Relaxed surfaces of ZnGa2Li6 (Cmcm)

Miller indices refer to the conventional cell with roughly a = 4.5 Å, b = 9.4 Å, c = 12.9 Å. A slab's termination, or an adsorbate's site, needn't be the most stable one. Unless it was free, the lattice is the bulk crystal's, which may come from another functional.

A (110) slab (12 Ga, 36 Li and 6 Zn atoms), relaxed in r2SCAN with the first 18 atoms held:
54
Lattice="5.1817 0 0 0 13.089 0 0 0 25.6166" pbc="T T F"
Li 2.967 1.034 11.136
Li 2.967 5.511 11.136
Li 2.893 9.817 11.1
Li 4.388 3.272 11.825
Li 4.4 7.677 11.831
Li 4.4 11.957 11.831
Ga 0.607 1.089 12.505
Ga 0.607 5.456 12.505
Zn 0.647 9.817 12.524
Zn 1.817 3.272 13.092
Ga 1.856 7.633 13.111
Ga 1.856 12 13.111
Li 3.245 1.132 13.785
Li 3.245 5.412 13.785
Li 3.257 9.817 13.791
Li 4.752 3.272 14.516
Li 4.678 7.578 14.481
Li 4.678 12.055 14.481
Li 4.568 1.05 7.101
Li 4.568 5.494 7.101
Li 4.433 9.817 7.079
Li 1.31 3.272 7.62
Li 1.306 7.671 7.675
Li 1.306 11.963 7.675
Ga 2.431 1.095 8.567
Ga 2.431 5.449 8.567
Zn 2.436 9.817 8.646
Zn 3.764 3.272 8.748
Ga 3.799 7.627 8.853
Ga 3.799 12.006 8.853
Li 5.169 1.146 9.69
Li 5.169 5.399 9.69
Li 5.153 9.817 9.665
Li 1.564 3.272 10.395
Li 1.447 7.59 10.37
Li 1.447 12.044 10.37
Li 1.017 1.045 15.246
Li 1.017 5.499 15.246
Li 0.899 9.817 15.222
Li 2.476 7.69 15.927
Li 2.476 11.943 15.927
Li 2.492 3.272 15.951
Ga 3.846 1.083 16.764
Ga 3.846 5.462 16.764
Zn 3.881 9.817 16.869
Zn 0.028 3.272 16.971
Ga 0.033 7.64 17.049
Ga 0.033 11.994 17.049
Li 1.157 1.126 17.942
Li 1.157 5.418 17.942
Li 1.154 9.817 17.997
Li 3.213 3.272 18.538
Li 3.077 7.595 18.516
Li 3.077 12.039 18.516

A (023) slab (16 Ga, 48 Li and 8 Zn atoms), relaxed in r2SCAN:
72
Lattice="4.5242 0 0 2.2621 19.1552 0 0 0 26.4283" pbc="T T F"
Li 2.267 17.095 7.081
Li 2.262 4.085 7.234
Li 4.525 10.686 7.266
Li 2.263 1.117 7.38
Li 2.261 13.947 7.53
Li 4.526 7.652 7.561
Zn 4.524 5.066 8.386
Ga 4.527 17.8 8.356
Ga 2.263 11.456 8.505
Ga 4.523 2.604 8.602
Ga 2.262 9.03 8.784
Zn 4.521 15.405 8.798
Li 2.261 6.393 9.138
Li 2.264 19.114 9.098
Li 4.525 12.776 9.234
Li 2.26 16.412 9.773
Li 2.261 3.624 9.868
Li 4.525 10.114 9.891
Li 2.264 0.961 10.1
Li 4.523 7.392 10.253
Li 2.263 13.684 10.289
Li 4.524 4.704 10.911
Li 4.522 17.432 10.921
Ga 4.525 2.083 11.145
Li 2.263 11.026 11.058
Zn 2.259 8.425 11.292
Ga 4.523 14.826 11.294
Zn 2.26 18.749 11.835
Ga 2.26 5.925 11.909
Ga 4.523 12.317 12.012
Li 2.264 3.307 12.522
Li 2.263 16.131 12.475
Li 4.526 9.708 12.599
Li 2.26 0.632 12.775
Li 4.522 7.026 12.905
Li 2.26 13.513 12.883
Li 4.526 4.452 13.523
Li 4.526 17.121 13.545
Li 2.264 10.847 13.654
Li 4.522 1.77 13.829
Li 2.26 8.171 13.906
Li 4.523 14.503 13.954
Ga 2.264 18.317 14.417
Ga 2.264 5.553 14.52
Zn 4.526 11.885 14.593
Zn 2.265 3.053 15.137
Ga 2.263 15.808 15.135
Ga 4.523 9.396 15.283
Li 2.261 0.452 15.37
Li 4.524 6.775 15.517
Li 2.264 13.202 15.507
Li 4.523 16.95 16.139
Li 4.525 4.087 16.176
Li 2.26 10.517 16.328
Li 4.524 1.365 16.537
Li 2.263 7.855 16.56
Li 4.526 14.222 16.656
Li 2.261 17.858 17.194
Li 2.263 5.086 17.29
Li 4.522 11.52 17.33
Ga 2.262 2.449 17.644
Zn 2.265 15.228 17.63
Ga 4.525 8.875 17.827
Ga 2.261 0.022 17.923
Zn 4.524 6.413 18.042
Ga 2.259 12.834 18.072
Li 4.523 3.826 18.867
Li 4.525 16.687 18.899
Li 2.261 10.362 19.049
Li 4.524 0.793 19.162
Li 2.262 7.393 19.194
Li 4.519 13.539 19.347

A (010) slab (12 Ga, 36 Li and 6 Zn atoms), relaxed in r2SCAN with the first 18 atoms held:
54
Lattice="4.5242 0 0 0 13.089 0 0 0 26.6392" pbc="T T F"
Li 2.262 1.034 11.692
Li 2.262 5.511 11.692
Ga 0 7.633 11.829
Li 2.262 9.817 11.774
Ga 0 12 11.829
Zn 0 3.272 11.873
Ga 0 1.089 13.217
Ga 0 5.456 13.217
Zn 0 9.817 13.173
Li 2.262 3.272 13.272
Li 2.262 7.578 13.354
Li 2.262 12.055 13.354
Li 0 3.272 14.775
Li 0 7.677 14.761
Li 0 11.957 14.761
Li 2.262 1.132 14.947
Li 2.262 5.412 14.947
Li 2.262 9.817 14.933
Li 0 9.817 6.787
Li 0 0.935 6.852
Li 0 5.61 6.852
Ga 2.262 7.652 7.349
Ga 2.262 11.981 7.349
Zn 2.262 3.272 7.445
Ga 2.262 1.065 8.513
Ga 2.262 5.479 8.513
Zn 2.262 9.817 8.459
Li 0 3.272 8.659
Li 0 7.615 8.693
Li 0 12.019 8.693
Li 0 1.116 10.231
Li 2.262 3.272 10.195
Li 0 5.429 10.231
Li 2.262 7.678 10.178
Li 0 9.817 10.223
Li 2.262 11.955 10.178
Li 0 1.031 16.379
Li 0 5.513 16.379
Li 0 9.817 16.43
Zn 2.262 3.272 16.502
Ga 2.262 7.637 16.466
Ga 2.262 11.997 16.466
Li 0 3.272 17.785
Li 0 7.644 17.85
Zn 2.262 9.817 17.933
Li 0 11.99 17.85
Ga 2.262 1.081 17.955
Ga 2.262 5.463 17.955
Li 2.262 3.272 19.44
Li 2.262 7.66 19.468
Li 2.262 11.974 19.468
Li 0 1.072 19.605
Li 0 5.473 19.605
Li 0 9.817 19.757

A (001) slab (4 Ga, 12 Li and 2 Zn atoms), relaxed in r2SCAN with the first 6 atoms held:
18
Lattice="4.5242 0 0 2.2621 4.6619 0 0 0 25.0092" pbc="T T F"
Li 2.262 0.831 11.336
Li 4.524 2.238 11.435
Ga 2.262 3.968 11.391
Zn 4.524 0.65 13.575
Li 2.262 2.41 13.575
Li 4.524 3.913 13.575
Li 4.524 2.331 6.851
Li 2.262 0.728 7.134
Zn 2.262 3.803 7.246
Ga 4.524 0.753 9.193
Li 2.262 2.335 9.276
Li 4.524 3.787 9.291
Li 4.524 2.315 15.631
Li 2.262 0.869 15.834
Ga 2.262 3.919 15.807
Ga 4.524 0.803 17.761
Li 4.524 3.844 17.907
Li 2.262 2.256 18.255

A (113) slab (16 Ga, 48 Li and 8 Zn atoms), relaxed in r2SCAN:
72
Lattice="5.1817 0 0 0.7434 17.9005 0 0 0 26.0156" pbc="T T F"
Li 3.491 9.308 6.934
Li 1.082 3.319 7.118
Li 1.976 6.593 7.063
Li 4.445 17.774 7.593
Li 4.287 13.064 7.725
Li 1.656 11.345 8.047
Ga 3.658 2.661 8.104
Li 4.721 5.797 8.157
Ga 0.654 8.633 8.175
Zn 1.558 14.202 8.709
Li 1.418 1.333 8.91
Zn 2.544 4.669 8.993
Ga 1.44 16.616 9.016
Ga 4.434 10.564 9.071
Li 3.271 7.914 9.201
Li 4.073 15.454 9.605
Li 5.246 3.749 9.964
Li 4.275 0.745 10.091
Li 1.2 6.625 10.084
Li 3.119 12.642 10.077
Li 1.912 9.961 10.309
Zn 5.687 12.49 10.284
Li 2.78 2.906 10.966
Ga 3.822 5.824 10.998
Li 4.935 8.576 11.022
Ga 2.636 17.561 11.009
Li 1.902 14.835 11.311
Li 5.35 16.657 11.729
Li 4.051 10.988 11.947
Zn 0.593 1.691 12.107
Li 1.403 4.965 12.109
Ga 2.545 7.824 12.081
Ga 4.481 13.813 12.102
Li 1.885 12.66 12.727
Li 3.155 0.994 12.851
Li 4.392 3.8 12.942
Li 5.228 7.012 13.073
Li 1.283 9.818 13.165
Li 3.297 16.052 13.289
Ga 1.893 2.988 13.934
Li 3.036 5.847 13.906
Zn 3.846 9.121 13.908
Ga 0.701 14.899 13.914
Li 1.13 17.725 14.069
Li 5.014 12.056 14.286
Li 3.279 13.877 14.705
Li 4.685 2.236 14.994
Ga 0.616 4.988 15.018
Li 1.658 7.906 15.05
Ga 2.546 11.151 15.007
Li 2.527 0.851 15.707
Zn 4.677 16.223 15.732
Li 3.239 4.187 15.931
Li 5.345 10.067 15.925
Li 2.063 16.07 15.939
Li 4.374 7.063 16.051
Li 1.108 13.258 16.411
Li 1.168 2.898 16.814
Ga 5.186 0.248 16.945
Zn 1.894 6.143 17.023
Ga 3.742 12.097 17
Li 3.021 9.479 17.106
Zn 3.624 14.511 17.307
Ga 3.784 2.179 17.84
Li 4.899 5.015 17.859
Ga 0.781 8.15 17.911
Li 3.526 17.368 17.969
Li 0.895 15.648 18.291
Li 0.737 10.939 18.423
Li 3.357 7.493 18.897
Li 2.462 4.219 18.953
Li 0.948 1.504 19.081

A (113) slab (24 Ga, 72 Li and 12 Zn atoms), relaxed in r2SCAN:
108
Lattice="5.1817 0 0 0.7434 17.9005 0 0 0 31.9681" pbc="T T F"
Li 1.972 6.556 7.039
Li 3.438 9.303 6.95
Li 1.121 3.241 7.077
Li 4.55 17.766 7.587
Li 4.252 13.063 7.77
Ga 3.707 2.621 8.09
Li 4.716 5.706 8.109
Ga 0.646 8.612 8.14
Li 1.637 11.363 8.051
Zn 1.495 14.144 8.776
Li 1.432 1.32 8.948
Zn 2.534 4.598 8.971
Ga 4.44 10.54 9.076
Ga 1.409 16.57 9.15
Li 3.3 7.853 9.172
Li 4.058 15.482 9.745
Li 5.262 3.725 9.945
Li 1.186 6.599 10.045
Li 4.273 0.699 10.117
Li 3.133 12.646 10.126
Li 1.926 9.903 10.231
Zn 0.531 12.375 10.41
Li 2.873 2.884 10.981
Ga 3.806 5.785 10.976
Li 4.932 8.57 11.008
Ga 2.628 17.591 11.089
Li 1.781 14.813 11.303
Zn 0.62 1.802 12.016
Li 1.389 4.909 12.045
Ga 2.539 7.796 12.017
Li 3.924 10.939 11.953
Li 5.352 16.73 11.989
Ga 4.514 13.795 12.147
Li 1.95 12.753 12.871
Li 3.243 0.986 12.977
Li 4.38 3.829 12.991
Li 5.218 6.975 13.036
Li 1.265 9.87 13.063
Li 3.188 15.89 13.193
Zn 3.811 9.073 13.848
Ga 1.857 3.002 13.95
Li 2.943 5.876 13.916
Li 0.913 0.019 14.01
Ga 0.654 14.946 14.023
Li 4.956 11.998 14.224
Li 3.381 13.94 14.899
Li 4.676 2.112 15.015
Ga 0.582 4.998 14.979
Li 1.614 8.04 15.015
Ga 2.564 11.011 15.026
Zn 4.61 16.983 15.071
Li 4.393 7.065 15.945
Li 5.21 10.038 15.877
Li 2.419 1.083 15.997
Li 3.251 4.175 15.971
Li 2.02 16.094 16.023
Li 1.204 13.122 16.091
Zn 1.803 6.176 16.897
Ga 3.85 12.148 16.942
Ga 5.088 0.261 16.989
Li 0.994 3.147 16.953
Li 4.8 15.12 16.953
Li 3.032 9.22 17.069
Li 1.458 11.162 17.744
Ga 0.578 8.213 17.945
Ga 3.813 2.257 18.018
Li 4.757 5.24 17.958
Zn 2.602 14.086 18.121
Li 3.47 17.284 18.052
Li 3.225 7.269 18.775
Li 5.148 13.29 18.905
Li 1.195 16.185 18.932
Li 1.29 1.43 18.978
Li 2.427 4.273 18.991
Li 4.463 10.407 19.097
Ga 1.9 9.364 19.822
Li 4.281 0.35 19.923
Zn 5.05 3.456 19.952
Li 1.061 6.429 19.979
Li 2.489 12.22 20.015
Ga 3.875 15.363 19.951
Li 4.632 8.347 20.665
Ga 3.786 5.568 20.879
Li 2.797 2.375 20.988
Li 1.482 14.59 20.96
Ga 2.608 17.374 20.992
Zn 0.7 10.784 21.558
Li 4.487 13.256 21.737
Li 3.281 10.514 21.843
Li 1.397 4.559 21.851
Li 5.227 16.56 21.923
Li 0.408 1.533 22.023
Li 2.356 7.678 22.223
Ga 5.004 6.59 22.819
Li 3.114 15.307 22.796
Ga 1.974 12.619 22.893
Zn 3.136 0.661 22.997
Li 4.238 3.938 23.02
Zn 4.918 9.015 23.192
Ga 5.768 14.547 23.829
Ga 1.963 2.638 23.878
Li 4.776 11.797 23.917
Li 1.697 17.454 23.859
Li 2.161 10.096 24.198
Li 1.863 5.393 24.381
Li 4.549 2.018 24.891
Li 4.442 16.604 24.93
Li 2.975 13.857 25.018

A (133) slab (20 Ga, 60 Li and 10 Zn atoms), relaxed in r2SCAN with the first 18 atoms held:
90
Lattice="8.2333 0 0 2.9539 15.1784 0 0 0 23.0765" pbc="T T F"
Zn 8.601 13.838 11.448
Li 2.042 1.139 11.451
Li 6.673 3.64 11.471
Ga 1.168 3.699 11.478
Li 3.064 6.207 11.519
Li 5.779 6.229 11.482
Li 2.169 8.797 11.528
Ga 4.897 8.762 11.48
Li 6.839 11.183 11.548
Li 9.5 11.33 11.493
Ga 4.886 1.103 11.598
Li 7.615 1.163 11.606
Li 4.012 3.663 11.626
Zn 8.64 6.143 11.628
Li 7.741 8.65 11.583
Ga 4.111 11.219 11.596
Li 3.229 13.752 11.595
Li 5.944 13.773 11.558
Li 1.372 3.95 6.795
Li 4.967 9.001 6.94
Li 7.684 1.041 7.144
Li 5.984 6.333 7.077
Li 2.049 8.778 7.091
Li 5.875 13.741 7.118
Li 8.766 14.056 7.084
Li 2.309 1.359 7.199
Li 6.767 3.773 7.22
Li 3.127 6.161 7.163
Li 6.903 11.13 7.18
Li 9.782 11.51 7.182
Zn 4.951 1.376 7.258
Ga 4.037 3.662 7.292
Ga 8.615 6.308 7.254
Ga 4.176 11.455 7.251
Ga 3.24 13.717 7.37
Zn 7.666 8.564 7.457
Zn 1.198 0.006 9.207
Ga 4.884 5.008 9.247
Ga 8.639 10.095 9.23
Ga 8.6 2.441 9.288
Li 2.12 4.928 9.267
Zn 4.079 7.464 9.312
Li 3.205 9.938 9.332
Li 5.876 10.073 9.331
Ga 7.821 12.55 9.306
Li 6.952 15.047 9.342
Li 5.812 2.477 9.368
Li 7.717 4.958 9.444
Li 9.518 7.566 9.368
Li 5.033 12.662 9.406
Li 9.686 15.079 9.372
Li 3.085 2.475 9.523
Li 6.715 7.433 9.476
Li 10.55 12.456 9.493
Li 2.97 2.327 13.554
Li 6.692 7.524 13.583
Li 10.526 12.547 13.601
Li 9.524 15.023 13.633
Li 8.476 2.325 13.709
Li 2.056 4.934 13.734
Li 7.556 4.901 13.704
Li 3.976 7.319 13.67
Li 3.133 9.907 13.746
Li 5.803 10.042 13.745
Li 7.723 12.415 13.708
Ga 5.687 2.361 13.788
Ga 9.42 7.431 13.77
Ga 8.603 9.885 13.846
Zn 4.929 12.516 13.765
Ga 4.125 14.972 13.829
Li 6.889 15.053 13.809
Zn 4.856 4.796 13.869
Zn 9.576 11.416 15.619
Ga 5.769 6.263 15.706
Ga 2.017 1.14 15.785
Zn 1.104 3.426 15.819
Ga 4.833 8.525 15.825
Ga 8.626 13.673 15.823
Li 7.521 1.03 15.856
Li 3.746 3.444 15.877
Li 6.604 3.761 15.932
Li 7.46 8.47 15.895
Li 2.105 8.85 15.896
Li 5.882 13.82 15.913
Li 8.476 5.925 15.992
Li 3.134 6.239 15.958
Li 6.96 11.203 15.986
Li 3.024 13.648 16
Li 4.041 10.98 16.137
Li 4.683 0.852 16.281

A (013) slab (24 Ga, 72 Li and 12 Zn atoms), relaxed in r2SCAN:
108
Lattice="4.5242 0 0 0 30.8824 0 0 0 26.0698" pbc="T T F"
Li 0 20.13 6.739
Li 0 10.105 6.941
Li 0 30.747 7.138
Li 2.262 16.621 7.466
Li 0 13.22 7.741
Li 2.262 27.534 7.664
Zn 2.262 21.716 7.8
Li 2.262 6.349 7.87
Li 0 3.013 7.976
Ga 2.262 11.693 7.964
Ga 2.262 1.475 8.224
Ga 0 17.925 8.348
Li 0 23.181 8.264
Zn 0 7.772 8.606
Li 2.262 19.323 8.672
Ga 0 28.52 8.746
Li 2.262 9.201 8.95
Li 2.262 14.198 9.056
Li 2.262 24.808 9.051
Li 2.262 3.964 9.32
Li 2.262 29.937 9.3
Ga 0 15.755 9.539
Li 0 20.746 9.535
Li 0 10.661 9.575
Li 0 0.506 9.753
Ga 0 5.529 9.762
Zn 0 26.273 9.757
Li 2.262 17.109 10.172
Ga 2.262 22.361 10.224
Zn 2.262 11.813 10.415
Li 2.262 27.533 10.544
Li 2.262 6.852 10.567
Ga 2.262 1.604 10.712
Li 0 13.4 10.793
Li 0 18.397 10.913
Li 0 23.868 10.944
Li 0 3.148 11.099
Li 0 8.222 11.118
Li 0 28.882 11.299
Ga 2.262 20.03 11.365
Li 2.262 14.746 11.622
Ga 2.262 9.668 11.703
Li 2.262 25.076 11.765
Li 2.262 4.449 11.888
Zn 2.262 30.333 12.033
Li 0 21.433 12.101
Zn 0 16.088 12.217
Li 0 11.058 12.345
Ga 0 5.872 12.404
Ga 0 26.486 12.394
Li 0 0.791 12.543
Li 2.262 17.708 12.804
Li 2.262 12.379 12.941
Li 2.262 22.665 12.875
Li 2.262 7.408 13.129
Li 2.262 28.004 13.195
Li 2.262 2.079 13.266
Li 0 18.996 13.527
Li 0 8.729 13.724
Ga 0 13.916 13.666
Ga 0 24.183 13.676
Zn 0 3.699 13.853
Zn 2.262 20.336 14.037
Li 0 29.237 13.968
Li 2.262 15.338 14.182
Li 2.262 25.594 14.305
Li 2.262 5.041 14.448
Ga 2.262 10.119 14.366
Ga 2.262 30.64 14.705
Li 0 21.787 14.771
Li 0 11.566 14.952
Li 0 16.639 14.971
Li 0 26.801 15.126
Li 0 1.39 15.157
Li 0 6.388 15.277
Ga 2.262 18.183 15.358
Li 2.262 12.935 15.503
Li 2.262 23.137 15.526
Zn 2.262 7.974 15.655
Ga 2.262 28.309 15.846
Li 2.262 2.678 15.898
Ga 0 14.258 16.308
Li 0 19.281 16.317
Zn 0 24.397 16.313
Ga 0 4.032 16.531
Li 0 9.126 16.495
Li 0 29.924 16.534
Li 2.262 15.824 16.749
Li 2.262 20.733 16.77
Li 2.262 5.59 17.014
Li 2.262 25.862 17.019
Li 2.262 10.586 17.12
Ga 0 22.149 17.324
Li 2.262 0.465 17.398
Zn 0 12.015 17.464
Ga 0 1.862 17.722
Ga 2.262 18.312 17.846
Li 0 27.488 17.806
Ga 2.262 8.094 18.106
Li 0 16.775 18.093
Li 2.262 13.439 18.2
Li 0 6.567 18.329
Zn 2.262 28.954 18.27
Li 2.262 23.136 18.406
Li 2.262 3.167 18.603
Li 0 19.922 18.932
Li 0 9.682 19.129
Li 0 30.539 19.331

A (113) slab (16 Ga, 48 Li and 8 Zn atoms), relaxed in r2SCAN with the first 24 atoms held:
72
Lattice="5.1817 0 0 0.7434 17.9005 0 0 0 25.0716" pbc="T T F"
Li 3.446 4.401 10.983
Li 2.288 16.352 11.048
Ga 2.582 1.42 11.067
Zn 4.597 7.372 11.079
Li 5.421 10.451 11.06
Ga 1.351 13.35 11.064
Li 0.038 0.514 11.973
Li 2.026 6.508 12.006
Li 3.169 9.409 12.032
Li 3.988 12.509 12.03
Li 1.194 3.503 12.089
Li 5.131 15.411 12.056
Ga 3.831 2.598 12.995
Li 4.868 5.567 13.014
Ga 0.624 8.568 12.998
Li 1.735 11.468 13.001
Zn 2.56 14.546 12.982
Li 3.71 17.518 13.079
Li 1.471 1.624 13.959
Li 3.446 7.674 14.036
Ga 4.557 10.573 14.04
Li 5.495 13.575 14.024
Ga 1.351 16.543 14.043
Zn 2.622 4.595 14.055
Li 3.924 6.969 6.623
Li 0.97 16.523 6.735
Li 4.211 11.247 6.926
Li 1.651 4.99 6.962
Ga 4.562 14.037 7.292
Zn 0.494 2.268 7.354
Li 3.228 0.992 7.607
Li 2.021 13.166 7.637
Ga 4.392 4.331 7.882
Ga 1.077 7.482 7.891
Ga 3.52 16.111 7.996
Zn 1.35 9.971 8.281
Li 4.023 9.071 8.916
Li 1.124 0.185 9.014
Li 2.13 3.302 9.037
Li 3.172 6.292 9.146
Li 5.211 12.186 9.136
Li 0.862 15.257 9.139
Ga 0.604 5.461 9.854
Ga 2.702 11.355 9.918
Li 4.882 2.366 10.001
Li 3.616 14.181 9.981
Zn 4.537 17.343 9.979
Li 1.704 8.352 10.288
Li 4.011 15.666 14.942
Li 5.266 3.775 15.011
Li 1.212 6.609 14.976
Li 2.023 9.773 14.986
Li 4.386 0.675 15.061
Li 3.179 12.562 15.063
Li 5.009 8.626 15.827
Li 2.896 2.749 15.854
Li 1.769 14.66 15.878
Ga 3.875 5.827 15.982
Zn 0.615 11.805 15.995
Ga 2.617 17.726 16.014
Zn 0.601 1.846 16.974
Ga 2.606 7.845 16.957
Li 3.647 10.682 16.996
Ga 4.6 13.797 16.99
Li 5.511 16.675 16.954
Li 1.602 4.997 17.051
Li 4.301 3.919 17.923
Li 3.093 1.09 18.004
Li 5.03 7.156 18.013
Li 1.174 9.843 17.974
Li 1.932 13.005 17.951
Li 3.062 15.8 17.982

A (132) slab (20 Ga, 60 Li and 10 Zn atoms), relaxed in r2SCAN with the first 33 atoms held:
90
Lattice="8.2333 0 0 -0.7752 14.056 0 0 0 25.8383" pbc="T T F"
Li 2.944 8.207 10.898
Ga 5.672 8.165 10.856
Li 0.283 8.071 10.975
Li 3.839 5.648 11.295
Li 6.554 5.664 11.256
Zn 1.182 5.602 11.414
Ga 1.943 3.164 11.65
Li 7.448 3.105 11.652
Li 4.788 3.152 11.801
Li 2.817 0.633 12.025
Ga 5.662 0.62 12.176
Li 0.156 0.68 12.174
Zn 5.648 12.239 12.412
Li 2.991 12.193 12.531
Li 0.275 12.177 12.57
Li 3.885 9.634 12.928
Li 6.546 9.77 12.851
Ga 1.157 9.676 12.97
Ga 1.943 7.231 13.242
Li 7.448 7.274 13.284
Li 4.788 7.138 13.361
Li 2.825 4.73 13.641
Li 0.11 4.714 13.681
Zn 5.686 4.668 13.799
Li 3.719 2.171 14.037
Ga 6.447 2.231 14.035
Li 1.058 2.219 14.186
Li 6.546 13.755 14.41
Ga 1.157 13.743 14.562
Li 3.885 13.802 14.56
Zn 1.919 11.305 14.798
Li 7.495 11.259 14.916
Li 4.78 11.243 14.956
Li 4.576 5.057 6.989
Li 2.109 2.86 7.197
Li 7.281 2.71 7.422
Ga 4.666 2.462 7.592
Li 2.988 0.22 7.749
Zn 5.636 0.213 7.843
Li -0.626 13.985 7.797
Li 5.798 11.769 8.028
Li 2.897 11.496 8.106
Ga 0.263 11.495 8.406
Li 2.065 6.71 8.629
Li 3.926 8.904 8.555
Ga 1.192 9.22 8.615
Li 6.772 9.221 8.58
Li 7.427 6.546 8.753
Ga 5.761 4.135 9.238
Zn 4.82 6.513 9.156
Li 3.052 4.111 9.351
Li 0.283 4.102 9.497
Ga 1.142 1.659 9.634
Li 6.565 1.626 9.745
Li 3.819 1.597 9.931
Zn 1.154 13.253 9.972
Li 3.98 13.084 10.137
Li 6.701 13.1 10.16
Ga 4.872 10.603 10.503
Li 2.063 10.77 10.561
Li 7.574 10.557 10.687
Li 0.192 8.682 15.3
Li 2.844 8.894 15.294
Ga 5.665 8.729 15.421
Li 3.739 6.418 15.508
Li 1.017 6.085 15.725
Ga 6.439 6.289 15.682
Li 4.595 3.864 16.018
Li 7.341 3.831 16.076
Li -0.006 1.28 16.26
Zn 1.916 3.574 16.394
Ga 2.723 1.174 16.513
Li 5.444 1.285 16.48
Li 2.815 12.777 16.615
Ga 5.531 12.74 17.011
Zn 6.59 10.433 17.056
Li 0.028 12.945 17.166
Li 3.958 10.352 17.443
Li 1.079 10.159 17.475
Ga 1.919 7.66 17.611
Li 7.456 7.888 17.618
Li 4.555 7.665 17.651
Ga 2.92 5.429 17.789
Li 5.614 5.185 18.129
Li 0.34 5.126 18.304
Zn 6.638 2.778 18.382
Li 3.824 2.942 18.396
Ga 7.088 0.407 18.586
Li 1.05 1.99 18.615
Li 4.451 0.045 18.768

A (132) slab (20 Ga, 60 Li and 10 Zn atoms), relaxed in r2SCAN with the first 33 atoms held:
90
Lattice="8.2333 0 0 -0.7752 14.056 0 0 0 25.9476" pbc="T T F"
Li 7.615 10.567 11.048
Li 2.042 10.703 10.971
Ga 4.886 10.61 11.09
Li 2.944 8.207 11.404
Ga 5.672 8.165 11.362
Li 0.283 8.071 11.481
Li 3.839 5.648 11.801
Li 6.554 5.664 11.761
Zn 1.182 5.602 11.919
Li 7.448 3.105 12.157
Ga 1.943 3.164 12.155
Li 4.788 3.152 12.307
Li 2.817 0.633 12.531
Ga 5.662 0.62 12.682
Li 0.156 0.68 12.68
Zn 5.648 12.239 12.918
Li 2.991 12.193 13.036
Li 0.275 12.177 13.076
Li 3.885 9.634 13.433
Li 6.546 9.77 13.356
Ga 1.157 9.676 13.475
Ga 1.943 7.231 13.747
Li 7.448 7.274 13.789
Li 4.788 7.138 13.866
Li 2.825 4.73 14.147
Li 0.11 4.714 14.186
Zn 5.686 4.668 14.305
Li 3.719 2.171 14.543
Ga 6.447 2.231 14.541
Li 1.058 2.219 14.692
Li 6.546 13.755 14.916
Ga 1.157 13.743 15.067
Li 3.885 13.802 15.065
Li 3.088 7.758 7.076
Li 6.588 5.628 7.267
Li 3.774 4.946 7.543
Ga 1.008 5.019 7.546
Zn 0.495 7.384 7.532
Li 2.02 2.65 7.596
Li 7.33 2.845 7.675
Ga 4.686 2.438 8.055
Li 3.002 0.167 8.304
Zn 5.649 0.176 8.318
Li -0.635 14.007 8.282
Li 2.942 11.492 8.472
Li 5.825 11.706 8.61
Li 6.826 9.007 8.843
Ga 0.31 11.552 8.825
Ga 1.316 9.256 8.922
Li 4.011 9.046 9.258
Li 2.141 6.646 9.441
Zn 4.899 6.633 9.422
Ga 5.608 4.189 9.632
Li 7.536 6.461 9.605
Li 2.852 4.008 9.801
Li 0.223 4.024 9.912
Ga 1.152 1.573 10.229
Li 6.585 1.69 10.16
Li 3.84 1.611 10.431
Zn 1.168 13.209 10.496
Li 3.979 13.065 10.626
Li 6.71 13.171 10.685
Li 7.565 11.301 15.258
Li 4.772 11.185 15.394
Zn 1.962 11.31 15.407
Li 0.201 8.748 15.804
Li 2.869 8.861 15.787
Ga 5.686 8.681 15.949
Li 3.77 6.383 16.025
Li 1.041 6.158 16.118
Ga 6.462 6.213 16.305
Li 4.448 3.73 16.515
Li 7.293 3.778 16.456
Zn 1.783 3.665 16.741
Ga 2.723 1.284 16.814
Li 0.045 1.274 17.095
Li 5.443 1.202 17.29
Ga 5.656 12.777 17.315
Zn 6.624 10.508 17.444
Li 0.081 12.788 17.412
Li 2.93 12.941 17.381
Li 4.015 10.326 17.843
Li 1.101 10.147 18.005
Ga 1.918 7.654 18.088
Li 7.428 7.962 18.109
Li 4.565 7.595 18.188
Ga 2.853 5.402 18.282
Li 0.254 5.316 18.496
Li 5.45 4.981 18.656
Li 2.785 2.77 18.982
